Relaxed point defects in Pt6ZnIn (Fm-3m)

Each is one defect in a periodic cell, named by the atoms that it adds and removes. Nearby atoms may have rearranged, and its site needn't be the most stable one. Unless it was free, the lattice is the bulk crystal's, which may come from another functional.

One Pt vacancy (In6Pt35Zn6), relaxed in r2SCAN:
47
Lattice="7.9174 3.9587 -3.9587 3.9587 -7.9174 -3.9587 -7.9174 3.9587 -3.9587" pbc="T T T"
Pt 3.953 -1.935 -9.914
Pt 1.96 0.037 -9.908
In 3.956 0.113 -8.03
Pt 1.96 1.991 -7.954
In 0.033 -3.962 -7.912
In 7.884 -3.953 -7.921
Zn 3.959 -3.945 -7.903
Pt -1.96 -1.991 -7.881
Pt 1.997 -1.955 -7.927
Pt 5.917 -1.955 -7.932
Pt 9.877 -1.984 -7.889
Zn 0 0 -7.917
Pt -1.997 1.955 -7.908
In -0.033 3.962 -7.923
Zn -3.959 -3.888 -7.846
Pt 1.997 0.01 -5.962
Pt 5.917 0.014 -5.962
Pt 3.953 1.997 -5.982
Pt 1.963 3.966 -5.953
Pt 3.964 -5.955 -5.894
Pt 2 -3.973 -5.914
Pt 5.921 -3.968 -5.914
Pt -1.96 -3.931 -5.943
Pt 0.026 -1.985 -5.933
Pt 3.959 -1.979 -5.938
Pt 7.891 -1.974 -5.943
Pt -1.96 -0.037 -5.927
Pt 9.877 -0.028 -5.933
Pt -3.953 1.935 -5.921
Pt 0 2.013 -5.905
Pt -1.979 3.959 -5.938
Zn 0 -3.959 -3.959
Pt -1.96 -1.975 -3.987
Zn -3.959 -0.071 -4.03
In 0.033 -0.006 -3.955
Zn 3.959 -0.014 -3.973
Pt -5.938 1.979 -3.959
Pt -1.963 1.964 -3.952
Pt 1.979 1.979 -3.959
Pt 5.922 1.994 -3.966
Pt 2 -2.003 -3.944
In 3.962 -4.072 -3.846
Pt -1.979 0 -1.979
Pt 1.996 -0.007 -1.964
Pt -3.959 1.926 -2.033
Pt 3.959 1.946 -2.013
Pt 0 -1.926 -1.926
